Relaxed structures from a DFT study of these cases:
- La on Al's site in Al2La (Fd-3m)
- Al vacancy in Al2La (Fd-3m)
- La vacancy in Al2La (Fd-3m)
- interstitial Al in Al2La (Fd-3m)
- interstitial La in Al2La (Fd-3m)
- off-center Al on La's site in Al2La (Fd-3m)

They can include metastable forms and reference structures, such as a clean host or a free molecule. Learned potentials proposed many of the starting structures, and made any amorphous part.

A periodic cell (Al129La63), relaxed in r2SCAN:
192
Lattice="0 -16.2707 0 -16.2707 0 0 0 0 -16.2707" pbc="T T T"
La -4.051 -12.216 -16.257
La -0.002 -8.141 -16.269
La -12.216 -4.051 -16.257
La -8.141 -0.002 -16.269
Al -11.202 -15.268 -15.259
Al -9.164 -13.222 -15.255
Al -15.268 -11.202 -15.259
Al -7.121 -11.182 -15.254
Al -13.222 -9.164 -15.255
Al -5.089 -9.147 -15.255
Al -11.182 -7.121 -15.254
Al -3.046 -7.102 -15.257
Al -9.147 -5.089 -15.255
Al -1.003 -5.061 -15.268
Al -7.102 -3.046 -15.257
Al -5.061 -1.003 -15.268
Al -3.083 -15.209 -15.241
Al -1.034 -13.251 -15.237
Al -15.209 -3.083 -15.241
Al -13.251 -1.034 -15.237
La -1.834 -1.834 -14.437
La -14.316 -14.316 -14.293
La -6.124 -14.223 -14.223
La -10.174 -10.174 -14.236
La -2.047 -10.141 -14.224
La -14.223 -6.124 -14.223
La -6.088 -6.088 -14.237
La -10.141 -2.047 -14.224
Al -9.16 -15.258 -13.218
Al -1.03 -15.209 -13.188
Al -11.205 -13.233 -13.228
Al -3.071 -13.201 -13.199
Al -13.233 -11.205 -13.228
Al -5.093 -11.175 -13.209
Al -15.258 -9.16 -13.218
Al -7.117 -9.149 -13.218
Al -9.149 -7.117 -13.218
Al -1.014 -7.102 -13.225
Al -11.175 -5.093 -13.209
Al -3.022 -5.038 -13.249
Al -13.201 -3.071 -13.199
Al -5.038 -3.022 -13.249
Al -15.209 -1.03 -13.188
Al -7.102 -1.014 -13.225
La -4.039 -16.26 -12.232
La -8.146 -12.203 -12.203
La -0.014 -12.216 -12.22
La -12.203 -8.146 -12.203
La -4.063 -8.12 -12.208
La -8.12 -4.063 -12.208
La -16.26 -4.039 -12.232
La -12.216 -0.014 -12.22
Al -15.257 -15.257 -11.188
Al -7.117 -15.255 -11.183
Al -13.232 -13.232 -11.198
Al -5.093 -13.207 -11.178
Al -11.194 -11.194 -11.191
Al -3.061 -11.175 -11.177
Al -9.152 -9.152 -11.187
Al -1.016 -9.147 -11.182
Al -15.255 -7.117 -11.183
Al -7.114 -7.114 -11.19
Al -13.207 -5.093 -11.178
Al -5.069 -5.069 -11.202
Al -11.175 -3.061 -11.177
Al -3.022 -3.022 -11.233
Al -9.147 -1.016 -11.182
Al -1.003 -1.003 -11.21
La -10.173 -14.238 -10.172
La -14.238 -10.173 -10.172
La -6.109 -10.162 -10.162
La -10.162 -6.109 -10.162
La -2.034 -6.088 -10.183
La -6.088 -2.034 -10.183
La -2.047 -14.223 -10.147
La -14.223 -2.047 -10.147
Al -13.22 -15.255 -9.156
Al -5.087 -15.255 -9.153
Al -15.255 -13.22 -9.156
Al -7.119 -13.219 -9.152
Al -9.154 -11.187 -9.151
Al -11.187 -9.154 -9.151
Al -3.052 -9.149 -9.154
Al -13.219 -7.119 -9.152
Al -5.081 -7.114 -9.157
Al -15.255 -5.087 -9.153
Al -7.114 -5.081 -9.157
Al -9.149 -3.052 -9.154
Al -1.014 -3.046 -9.169
Al -3.046 -1.014 -9.169
Al -1.017 -11.182 -9.149
Al -11.182 -1.017 -9.149
La -4.063 -4.063 -8.151
La -12.204 -12.204 -8.141
La -4.067 -12.203 -8.125
La -8.134 -8.134 -8.137
La 0 -8.136 -8.135
La -12.203 -4.067 -8.125
La -8.136 0 -8.135
La -0.002 -0.002 -8.129
Al -11.188 -15.256 -7.116
Al -3.052 -15.258 -7.111
Al -9.154 -13.22 -7.116
Al -1.016 -13.222 -7.107
Al -15.256 -11.188 -7.116
Al -7.119 -11.187 -7.117
Al -13.22 -9.154 -7.116
Al -5.084 -9.152 -7.119
Al -11.187 -7.119 -7.117
Al -3.052 -7.117 -7.122
Al -9.152 -5.084 -7.119
Al -1.016 -5.089 -7.124
Al -15.258 -3.052 -7.111
Al -7.117 -3.052 -7.122
Al -13.222 -1.016 -7.107
Al -5.089 -1.016 -7.124
La -14.235 -14.235 -6.111
La -6.099 -14.238 -6.097
La -10.167 -10.167 -6.103
La -2.034 -10.174 -6.096
La -14.238 -6.099 -6.097
La -6.109 -6.109 -6.109
La -10.174 -2.034 -6.096
La -2.047 -2.047 -6.13
Al -9.155 -15.256 -5.083
Al -1.012 -15.268 -5.068
Al -11.184 -13.217 -5.087
Al -3.043 -13.233 -5.065
Al -13.217 -11.184 -5.087
Al -5.079 -11.194 -5.077
Al -15.256 -9.155 -5.083
Al -7.119 -9.154 -5.084
Al -9.154 -7.119 -5.084
Al -1.017 -7.121 -5.089
Al -11.194 -5.079 -5.077
Al -3.061 -5.093 -5.096
Al -5.093 -3.061 -5.096
Al -13.233 -3.043 -5.065
Al -15.268 -1.012 -5.068
Al -7.121 -1.017 -5.089
La -8.129 -12.204 -4.067
La 0.001 -12.215 -4.055
La -12.204 -8.129 -4.067
La -4.067 -8.146 -4.067
La -8.146 -4.067 -4.067
La -0.014 -4.051 -4.055
La -12.215 0.001 -4.055
La -4.051 -0.014 -4.055
Al -7.114 -15.255 -3.05
Al -15.245 -15.245 -3.06
Al -13.212 -13.212 -3.058
Al -11.184 -11.184 -3.054
Al -9.154 -9.154 -3.051
Al -15.255 -7.114 -3.05
Al -7.119 -7.119 -3.052
Al -5.093 -5.093 -3.063
Al -3.071 -3.071 -3.07
Al -5.073 -13.232 -3.039
Al -3.043 -11.205 -3.038
Al -1.016 -9.164 -3.049
Al -13.232 -5.073 -3.039
Al -11.205 -3.043 -3.038
Al -9.164 -1.016 -3.049
Al -1.034 -1.034 -3.02
La -1.978 -14.316 -1.955
La -10.16 -14.235 -2.036
La -14.235 -10.16 -2.036
La -6.099 -10.173 -2.032
La -10.173 -6.099 -2.032
La -2.047 -6.124 -2.048
La -14.316 -1.978 -1.955
La -6.124 -2.047 -2.048
Al -1.03 -3.083 -1.062
Al -3.083 -1.03 -1.062
Al -5.083 -15.257 -1.014
Al -13.211 -15.245 -1.026
Al -15.245 -13.211 -1.026
Al -7.114 -13.22 -1.016
Al -9.155 -11.188 -1.015
Al -1.012 -11.202 -1.003
Al -11.188 -9.155 -1.015
Al -3.052 -9.16 -1.013
Al -13.22 -7.114 -1.016
Al -5.087 -7.117 -1.016
Al -15.257 -5.083 -1.014
Al -7.117 -5.087 -1.016
Al -9.16 -3.052 -1.013
Al -11.202 -1.012 -1.003
Al -15.888 -15.888 -0.383
La -12.215 -12.215 -0.001
La -8.136 -8.136 0
La -4.039 -4.039 -0.011
